Relaxed structures from a DFT study of an O vacancy near the interface of amorphous Al2O3 on amorphous InGaZnO4

They can include metastable forms and reference structures, such as a clean host or a free molecule. Learned potentials proposed many of the starting structures, and made any amorphous part.

A periodic cell (Al104Ga40In40O315Zn40), relaxed in HSE06:
539
Lattice="11 11 0 -11 11 0 0 0 25.6374" pbc="T T T"
O -3.423 9.461 0.217
O 7.577 9.459 0.217
O 0.268 9.901 0.217
O 0.265 20.9 0.219
Ga -2.698 3.748 0.297
Ga -2.694 14.746 0.294
In 2.581 3.95 0.481
In 2.585 14.948 0.475
O -5.304 7.19 0.634
O 5.698 7.188 0.637
Zn -4.088 11.226 0.648
Zn 6.913 11.224 0.646
Zn -7.457 11.548 0.668
Zn 3.547 11.546 0.667
In -1.592 9.068 1.04
In -1.593 20.068 1.042
O -2.023 5.321 1.077
In -7.424 7.515 1.058
In 3.578 7.515 1.058
O 1.39 7.703 1.111
Ga -5.316 16.304 1.064
O -2.025 16.322 1.071
Ga 5.686 16.307 1.06
In -0.05 17.126 1.147
O 1.388 18.703 1.111
In -0.049 6.128 1.151
O -5.168 14.223 1.168
O 5.836 14.219 1.164
O 3.833 5.395 1.279
O 3.834 16.394 1.274
O -1.922 2.679 1.608
Zn -0.012 2.88 1.608
O -7.661 9.807 1.576
O 3.339 9.807 1.577
O -7.946 13.213 1.634
O 3.059 13.212 1.631
O -1.912 13.68 1.605
Zn -0.003 13.88 1.607
O 0.384 0.949 1.716
O 0.393 11.949 1.713
Zn -9.539 9.64 1.812
Zn 1.461 9.639 1.813
O 0.914 4.467 2.185
O 0.917 15.47 2.183
O -5.189 11.283 2.319
O 5.812 11.282 2.317
O -1.345 7.53 2.517
O -2.194 10.56 2.469
O 8.805 10.554 2.479
O -1.344 18.526 2.515
Ga -5.187 13.105 2.561
Ga 5.815 13.104 2.559
O -4.623 5.564 2.849
Zn -2.561 5.794 2.931
O -4.625 16.566 2.854
Zn -2.563 16.796 2.923
O -6.709 7.698 3.066
O 4.29 7.7 3.068
Ga -0.63 11.285 3.07
Ga 10.37 11.284 3.077
Ga -8.154 13.019 3.432
Ga 2.85 13.019 3.429
Zn -2.145 2.854 3.515
O 0.411 9.719 3.484
In -6.732 9.875 3.458
In 4.271 9.877 3.456
Zn -2.146 13.859 3.509
O 0.411 20.717 3.482
O 1.064 6.712 3.703
O 1.07 17.712 3.708
O -3.829 13.044 3.803
O 7.166 13.044 3.811
Ga -0.254 7.972 3.946
O -6.396 13.659 3.876
O 4.606 13.659 3.875
Ga -0.252 18.969 3.943
Ga 1.354 4.869 3.965
Zn -6.002 15.668 3.977
Zn 5.002 15.668 3.972
Ga 1.359 15.869 3.962
In -3.624 10.902 4.114
In 7.379 10.901 4.123
O -8.099 11.343 4.117
O 2.906 11.345 4.121
O -1.7 4.545 4.262
Zn 2.879 7.114 4.259
In -4.992 7.325 4.28
In 6.005 7.326 4.286
O -1.702 15.55 4.258
Zn 2.886 18.113 4.266
O 1.649 3.005 4.37
O -4.977 9.382 4.401
O 6.021 9.384 4.407
O 1.65 14.005 4.362
O -0.881 1.449 4.476
O -0.877 12.452 4.468
O 3.215 5.181 4.562
O 3.219 16.177 4.559
O -3.113 6.897 4.997
Zn -9.392 10.176 5.029
Zn 1.609 10.181 5.029
O -3.114 17.908 4.999
O -8.027 8.829 5.121
O 2.968 8.828 5.124
O -2.256 10.063 5.48
O 8.741 10.071 5.5
Ga -5.304 13.399 5.503
Ga 5.707 13.4 5.5
O -4.827 15.198 5.519
O 6.175 15.201 5.518
Zn 0.127 2.963 5.674
O -0.38 8.112 5.74
Zn 0.133 13.962 5.664
O -0.379 19.116 5.735
O 0.857 4.913 5.883
O -4.429 11.873 5.929
O 6.57 11.869 5.936
O 0.865 15.911 5.887
In -2.772 16.014 5.94
In -2.764 5.003 5.951
O -5.944 6.845 6.125
O 5.064 6.844 6.136
In 2.786 4.034 6.372
In 2.798 15.036 6.367
In -1.23 11.535 6.454
In 9.768 11.541 6.476
In -2.359 8.225 6.552
O -6.867 13.317 6.584
O 4.146 13.323 6.587
In -2.355 19.231 6.559
Zn 0.275 6.544 6.719
O -10.181 10.741 6.722
O 0.815 10.735 6.724
Zn 0.282 17.55 6.71
In -7.129 8.309 6.929
In 3.863 8.303 6.927
O -1.276 2.6 7.027
O -1.258 13.594 7.024
Zn -8.269 11.945 7.119
Zn 2.754 11.943 7.12
O 1.485 2.538 7.189
O 1.502 13.527 7.174
O -6.852 10.403 7.292
O 4.149 10.403 7.304
Zn -5.369 5.415 7.397
O -1.615 6.309 7.362
Zn -5.374 16.41 7.412
O -1.612 17.317 7.354
O 1.728 7.701 7.619
O 1.732 18.713 7.607
In -4.628 10.821 7.663
In 6.372 10.816 7.669
O -3.58 4.44 7.785
O -3.934 8.815 7.806
O 7.058 8.812 7.816
O -3.575 15.45 7.78
Ga 0.823 9.312 7.922
Ga 0.822 20.322 7.926
O 3.991 4.494 7.992
O 3.994 15.499 7.995
O -2.553 11.424 8.118
O 8.441 11.421 8.142
In -2.91 13.562 8.473
In 8.083 13.556 8.496
Ga -6.579 13.721 8.554
Ga 4.424 13.728 8.557
O -0.857 9.078 8.673
O -4.907 12.896 8.652
O 6.085 12.878 8.656
O -0.862 20.074 8.666
In 0.242 3.022 8.821
In 0.272 14.025 8.798
Zn -2.446 5.518 9.009
O -6.798 8.344 9.025
O 4.192 8.332 9.013
Zn -2.446 16.535 8.993
O -7.665 12.174 9.12
O 3.338 12.181 9.139
Ga -7.1 10.244 9.189
Ga 3.885 10.23 9.197
O -5.08 6.126 9.294
O 5.921 6.102 9.332
O -9.017 9.784 9.356
O 1.977 9.787 9.353
O -0.028 1.099 9.569
O -1.578 3.783 9.623
Zn 2.282 7.612 9.591
In 6.274 8.14 9.647
O -0.039 12.14 9.623
O -1.548 14.812 9.587
Zn 2.28 18.638 9.574
In -4.699 8.157 9.653
O -5.278 10.393 9.761
O 5.699 10.369 9.796
In -1.629 10.912 9.939
O 1.67 3.917 9.998
In 9.376 10.912 9.97
O 1.709 14.906 9.984
O -2.651 7.059 10.232
Ga -1 7.919 10.17
Zn -9.326 11.516 10.171
Zn 1.665 11.512 10.174
O -2.662 18.053 10.234
Ga -1.008 18.911 10.158
Ga 4.714 5.273 10.433
O 0.513 6.957 10.417
O -6.486 14.426 10.366
O 4.538 14.441 10.369
Ga 4.718 16.3 10.399
O 0.513 17.961 10.388
Zn 6.139 12.227 10.559
Zn -4.843 12.254 10.571
O -2.878 12.511 10.561
O 8.091 12.474 10.591
O 3.249 6.439 10.78
O 3.233 17.457 10.775
Ga 2.855 3.034 11.177
Ga 2.88 14.011 11.172
O -1.248 9.4 11.321
O -1.262 20.372 11.325
In 1.231 5.359 11.607
In -1.754 13.894 11.612
In 1.3 16.39 11.562
In -1.826 2.833 11.72
O -8.822 12.436 11.741
O 2.146 12.438 11.749
O -5.088 8.491 11.943
O -7.59 9.394 11.889
O 3.385 9.365 11.874
O -5.549 5.944 12.049
Zn -3.45 6.27 11.973
Ga -6.757 7.549 12.004
O 5.886 8.427 11.977
Zn -3.493 17.274 11.962
O 5.447 5.852 12.12
Ga 4.23 7.452 12.061
O -0.031 14.792 12.149
O -0.072 3.724 12.18
O 5.265 12.203 12.249
O -5.636 12.223 12.272
O -2.882 4.511 12.405
Zn 4.982 10.316 12.432
O -2.868 15.511 12.394
O 2.857 4.295 12.482
Zn -5.977 10.378 12.466
O 2.887 15.267 12.481
O -0.847 1.14 12.831
O -0.905 12.27 12.889
Ga 0.975 1.305 13.116
Ga -1.217 8.93 13.113
Ga 0.947 12.304 13.133
Ga -1.198 19.914 13.116
O -2.699 7.745 13.214
O -2.696 18.722 13.233
Ga 2.274 9.125 13.349
O 0.53 8.276 13.444
Ga -8.699 9.14 13.36
O 0.562 19.282 13.44
Zn 4.491 4.509 13.469
O 3.205 7.379 13.54
Zn 4.365 15.905 13.46
O 3.282 18.37 13.535
O 0.602 5.594 13.674
Ga 5.945 13.035 13.703
Ga -5.284 13.389 13.684
O 0.74 16.617 13.658
Ga -4.307 8.428 13.771
Ga 6.695 8.423 13.774
O 7.796 13.188 13.805
Al -0.004 3.993 13.931
O 1.499 10.762 13.947
Al 0.13 15.021 13.888
O -9.464 10.774 13.958
O -3.375 13.389 14.024
O 5.879 14.833 14.028
Al -3.243 4.064 14.074
O -4.743 10.162 14.084
O 6.247 10.169 14.079
Al -2.969 15.107 14.084
O 1.106 13.653 14.34
O 1.022 2.634 14.357
O 9.486 9.918 14.597
O -1.521 9.961 14.581
Al 0.646 6.973 14.668
Al 0.695 17.985 14.669
O -1.533 3.862 14.846
In 9.302 12.05 14.804
In -1.795 12.095 14.817
O -1.374 14.979 14.839
O -3.531 5.585 15.045
O -3.581 16.506 15.013
O -7.89 9.24 15.132
O 3.092 9.236 15.133
O -5.255 7.615 15.232
O 5.756 7.596 15.232
O 4.13 5.679 15.32
Al -7.332 7.522 15.348
Al 3.618 7.496 15.329
O 5.328 12.445 15.386
O -5.726 12.486 15.37
O 4.148 16.707 15.368
O -0.807 7.237 15.611
Al -4.846 10.981 15.637
O -0.794 18.212 15.575
Al -9.05 10.441 15.699
Al 1.931 10.439 15.691
Al 6.186 10.922 15.678
O 1.967 6.76 15.773
O 2 17.781 15.791
O 3.051 3.404 15.89
Al -5.154 5.702 15.853
O 3.097 14.415 15.886
Al -5.2 16.728 15.858
Al -1.176 8.981 16.031
Al -2.36 17.466 16.025
Al 1.381 2.536 16.127
Al 2.475 5.054 16.125
Al -2.37 6.493 16.081
Al 1.416 13.544 16.121
Al -1.161 19.95 16.05
O -3.203 11.31 16.232
O 7.828 11.284 16.23
Al 2.514 16.068 16.154
O -8.775 12.012 16.339
O 2.238 12.008 16.322
O -0.48 1.877 16.415
O 0.685 4.268 16.377
O 8.198 8.213 16.354
O -2.807 8.261 16.365
O 0.445 9.669 16.399
O -0.47 12.909 16.364
Al -6.433 13.737 16.444
Al 4.617 13.756 16.437
O 0.743 15.277 16.414
O 0.463 20.647 16.393
Al -1.16 3.576 16.679
Al -1.107 14.596 16.689
O -5.241 15.081 16.706
O 5.534 9.743 16.8
O -5.469 9.789 16.789
O 5.76 15.105 16.793
Al 6.523 8.218 16.938
Al -4.486 8.255 16.928
O -2.084 5.129 17.205
O -2.901 13.795 17.221
O 8.074 13.782 17.226
O -2.079 16.132 17.171
O -7.012 7.692 17.308
O 3.964 7.663 17.289
O -4.33 6.417 17.363
O -4.347 17.381 17.356
Al -3.703 4.289 17.634
Al -3.711 15.293 17.591
O -8.283 10.165 17.704
O 2.714 10.161 17.7
Al 4.183 9.311 17.841
Al 7.908 12.134 17.779
Al -3.1 12.152 17.783
O 2.585 5.225 17.891
Al -6.798 9.343 17.85
O 4.302 12.916 17.941
O 2.619 16.239 17.916
O -6.72 12.935 17.968
O 1.515 2.543 18.122
Al 0.965 9.576 18.111
O 1.532 13.537 18.12
Al 0.975 20.573 18.109
Al 2.634 12.044 18.165
Al -8.383 12.051 18.18
Al 2.743 6.888 18.349
Al 2.767 17.909 18.357
O -0.726 3.484 18.531
Al 1.117 4.324 18.507
O -0.71 14.485 18.529
Al 1.143 15.33 18.503
O 1.376 7.943 18.576
O -0.809 9.085 18.602
O 1.38 18.942 18.582
O -0.814 20.073 18.577
Al -0.117 1.794 18.728
O -4.26 8.516 18.713
O 6.747 8.481 18.712
O -4.51 11.549 18.67
O 6.493 11.522 18.651
O -1.663 11.809 18.75
Al -0.101 12.797 18.742
O 9.33 11.8 18.761
O 0.094 16.744 18.846
O 0.09 5.749 18.856
O -10.146 11.188 18.87
O 0.86 11.192 18.874
Al -3.801 6.797 19.138
Al -3.796 17.763 19.142
Al -1.551 5.04 19.221
Al -1.545 16.031 19.222
O -3.544 4.727 19.335
O -2.07 6.826 19.34
Al -0.314 7.427 19.281
O -3.55 15.725 19.306
O -2.065 17.811 19.34
Al -0.309 18.418 19.276
Al -5.891 12.501 19.497
Al 5.121 12.492 19.48
O 4.555 9.34 19.624
O -6.444 9.358 19.637
Al -1.514 10.305 19.669
Al 9.488 10.29 19.663
Al -4.616 9.977 19.801
Al 6.384 9.955 19.79
O -7.667 11.865 19.913
O 3.348 11.864 19.896
O 3.468 6.756 19.958
O 3.474 17.774 19.972
O 1.837 4.268 20.307
O -5.043 6.392 20.348
O 5.952 6.378 20.346
O 1.844 15.273 20.308
O 0.432 1.894 20.503
O -3.005 10.189 20.516
O 7.995 10.16 20.505
O 0.441 12.898 20.509
O -5.02 13.8 20.463
O 5.983 13.793 20.456
Al -6.14 7.771 20.75
Al 4.852 7.758 20.742
Al -10.033 11.18 20.75
Al 0.971 11.179 20.754
Al -4.855 15.616 20.782
Al 6.153 15.622 20.778
O -1.233 4.706 20.949
O -8.948 9.738 20.856
O 2.06 9.741 20.857
O 5.578 11.34 20.884
O -5.428 11.352 20.9
O -1.231 15.697 20.949
Al 2.936 5.465 21.027
O 0.108 7.453 21.004
Al -7.256 10.44 20.966
Al 3.754 10.444 20.953
Al 2.944 16.472 21.028
O 0.109 18.447 21
O -0.567 10.369 21.109
O -0.567 21.358 21.104
Al 1.303 3.029 21.449
O -4.786 8.786 21.456
O 6.206 8.774 21.45
Al 1.314 14.033 21.451
O 4.362 4.564 21.622
O 4.369 15.566 21.618
Al 0.067 5.766 21.809
Al 1.662 8.155 21.77
Al -4.404 12.663 21.818
Al 6.598 12.658 21.811
Al 0.071 16.763 21.81
Al 1.661 19.155 21.769
O -7.369 8.287 22.007
O 3.626 8.266 22.003
O 1.841 6.28 22.15
Al -3.403 9.625 22.138
Al 7.592 9.613 22.131
O -2.743 13.345 22.246
O 8.258 13.343 22.245
O 1.846 17.285 22.151
O -3.82 4.851 22.3
O -3.82 15.852 22.297
Al -2.136 4.198 22.389
Al -2.136 15.197 22.39
O -8.322 13.455 22.489
O 2.687 13.451 22.484
O 0.454 3.99 22.632
O -10.002 11.426 22.561
O 1.004 11.426 22.564
O 0.466 14.995 22.632
O -7.139 10.942 22.765
O 3.867 10.936 22.755
Al -0.396 10.222 22.888
Al -6.866 14.362 22.903
Al 4.142 14.36 22.897
Al -0.4 21.219 22.884
O -1.946 9.069 22.998
O 9.05 9.064 22.994
O -4 11.111 23.016
O 6.997 11.102 23.004
O -1.207 5.93 23.091
O -5.398 13.393 23.125
O 5.605 13.387 23.12
O -1.208 16.927 23.087
O 0.753 8.825 23.273
Al -8.539 11.859 23.308
Al 2.47 11.855 23.305
O 0.749 19.823 23.272
O -5.964 6.461 23.587
O 5.035 6.453 23.593
Al -6.849 7.927 23.629
Al 4.151 7.918 23.626
Al -4.424 5.759 23.704
Al -5.649 10.845 23.725
Al 5.353 10.837 23.721
Al -4.424 16.755 23.705
Al -1.715 7.452 23.757
Al -1.716 18.449 23.756
Al -2.308 12.713 23.859
Al 8.695 12.718 23.859
O -1.69 3.539 24.191
O -3.415 7.156 24.187
O -5.631 9.138 24.241
O 5.37 9.131 24.237
O -1.016 11.524 24.182
O 9.981 11.522 24.181
O -1.685 14.537 24.189
O -3.414 18.151 24.187
Al 0.096 3.929 24.318
Al 0.1 14.927 24.316
O -6.947 14.474 24.67
O 4.059 14.472 24.665
O 2.835 8.05 24.759
O 2.833 19.052 24.759
Al 1.043 8.38 25.004
O -8.86 11.541 24.967
O 2.147 11.539 24.964
Al 5.712 13.645 25.011
Al -5.289 13.652 25.014
Al 1.041 19.381 25.004
O -4.312 4.611 25.096
O -4.312 15.605 25.095
O 0.996 5.122 25.221
O -0.736 7.652 25.228
Al -4.442 8.216 25.18
Al 6.559 8.212 25.18
O -5.805 11.816 25.218
O 5.196 11.809 25.213
O -3.499 12.962 25.174
O 7.5 12.958 25.171
O 0.998 16.122 25.219
O -0.737 18.651 25.227
O 0.561 2.563 25.323
O 0.571 13.563 25.32
Al 0.428 0.736 25.483
Al 0.434 11.736 25.481
